Relaxed structures from a DFT study of the aqueous cleavage of the Si-O bond of Si(OSiH3)3-OH (a cluster model of SiO2) by HF2⁻; 3 further explicit waters

They can include metastable forms and fragments. Learned potentials proposed many of the starting structures.

The reactants' complex (2 F, 17 H, 7 O and 4 Si atoms, charge -1, singlet), relaxed in B3LYP-D4 in a continuum of water:
30
pbc="F F F"
Si -1.799 0.198 2.841
O -0.654 0.126 1.639
Si -0.086 -0.949 0.54
O -0.89 -2.341 0.725
Si -1.928 -3.483 0.147
O -0.375 -0.319 -0.94
Si -1.492 0.633 -1.72
O 1.486 -1.24 0.741
F 1.081 2.898 -1.481
F 2.93 1.601 -1.934
O 1.91 -0.759 -2.755
O 0.942 2.562 1.233
O 3.091 0.851 0.648
H -1.782 1.58 3.368
H -3.13 -0.124 2.278
H -1.461 -0.767 3.913
H -2.248 -3.194 -1.271
H -1.28 -4.81 0.26
H -3.166 -3.455 0.959
H -0.926 1.001 -3.033
H -2.736 -0.153 -1.908
H -1.789 1.834 -0.909
H 2.134 -0.471 0.7
H 1.939 2.303 -1.712
H 1.115 -0.788 -2.195
H 2.331 0.093 -2.5
H 0.306 1.843 1.406
H 0.872 2.734 0.269
H 3.154 1.083 -0.308
H 2.452 1.515 0.997

The products' complex (2 F, 17 H, 7 O and 4 Si atoms, charge -1, singlet), relaxed in B3LYP-D4 in a continuum of water:
30
pbc="F F F"
Si 0.122 -1.901 -2.174
O -0.023 -0.347 -1.619
Si -1.1 0.332 -0.531
O -0.674 0.441 1.071
Si -0.809 -0.589 2.348
O -2.584 0.862 -1.054
Si -4.061 0.147 -1.192
O 2.874 -0.94 0.796
F -1.78 -1.268 -0.241
F -0.432 1.879 -0.824
O 2.587 0.711 -1.395
O 1.893 2.841 0.312
O 2.651 1.246 2.46
H 0.487 -2.84 -1.088
H 1.225 -1.872 -3.165
H -1.116 -2.357 -2.848
H -0.081 -1.859 2.105
H -0.185 0.094 3.509
H -2.225 -0.883 2.675
H -4.987 1.183 -1.71
H -4.567 -0.326 0.121
H -4.037 -0.987 -2.148
H 2.79 -0.414 -0.038
H 2.114 -1.542 0.791
H 1.661 0.456 -1.59
H 2.489 1.537 -0.87
H 0.99 2.572 0.051
H 2.087 2.331 1.134
H 1.994 1.096 3.156
H 2.698 0.395 1.957

An intermediate (2 F, 17 H, 7 O and 4 Si atoms, charge -1, singlet), relaxed in B3LYP-D4 in a continuum of water:
30
pbc="F F F"
Si -1.159 1.843 -2.317
O -0.222 1.123 -1.181
Si -0.675 0.081 0.168
O -2.286 0.178 -0.247
Si -3.688 -0.476 0.307
O 0.234 -1.193 -0.406
Si 0.968 -1.522 -1.838
O 0.003 1.152 1.283
F -1.099 -0.917 1.551
F 3.731 0.284 0.712
O 2.161 0.055 2.508
O 0.938 -2.375 2.607
O 2.391 2.126 -0.969
H -2.117 2.816 -1.73
H -0.245 2.589 -3.221
H -1.919 0.868 -3.139
H -3.649 -1.959 0.273
H -3.996 -0.027 1.687
H -4.767 -0.008 -0.597
H 1.387 -2.945 -1.786
H 2.172 -0.686 -2.056
H 0.041 -1.345 -2.983
H 0.35 1.954 0.864
H 3.063 0.153 1.498
H 1.853 -0.882 2.616
H 1.356 0.521 2.16
H 0.125 -1.959 2.244
H 0.696 -2.668 3.499
H 2.861 1.473 -0.415
H 1.494 1.747 -1.091

An intermediate (2 F, 17 H, 7 O and 4 Si atoms, charge -1, singlet), relaxed in B3LYP-D4 in a continuum of water:
30
pbc="F F F"
Si -3.461 0.679 -0.764
O -1.862 0.967 -0.491
Si -0.73 0.338 0.542
O -0.354 1.012 2.008
Si -0.865 0.774 3.555
O 0.107 -1.03 0.059
Si -0.119 -2.621 0.474
O 0.499 1.43 -0.21
F 2.762 1.345 0.525
F -1.947 -0.665 1.299
O 4.077 -0.086 -1.188
O 0.656 1.444 -2.88
O 1.717 -0.977 -2.293
H -3.865 1.557 -1.889
H -3.7 -0.733 -1.148
H -4.283 1.014 0.424
H -2.305 1.091 3.706
H -0.08 1.697 4.41
H -0.617 -0.619 4.001
H -1.386 -3.155 -0.077
H 1.014 -3.36 -0.131
H -0.086 -2.805 1.943
H 0.495 1.487 -1.206
H 1.531 1.384 0.134
H 4.553 -0.776 -0.702
H 3.621 0.462 -0.488
H -0.198 1.34 -3.326
H 1.048 0.532 -2.845
H 1.164 -1.003 -1.485
H 2.611 -0.724 -1.954
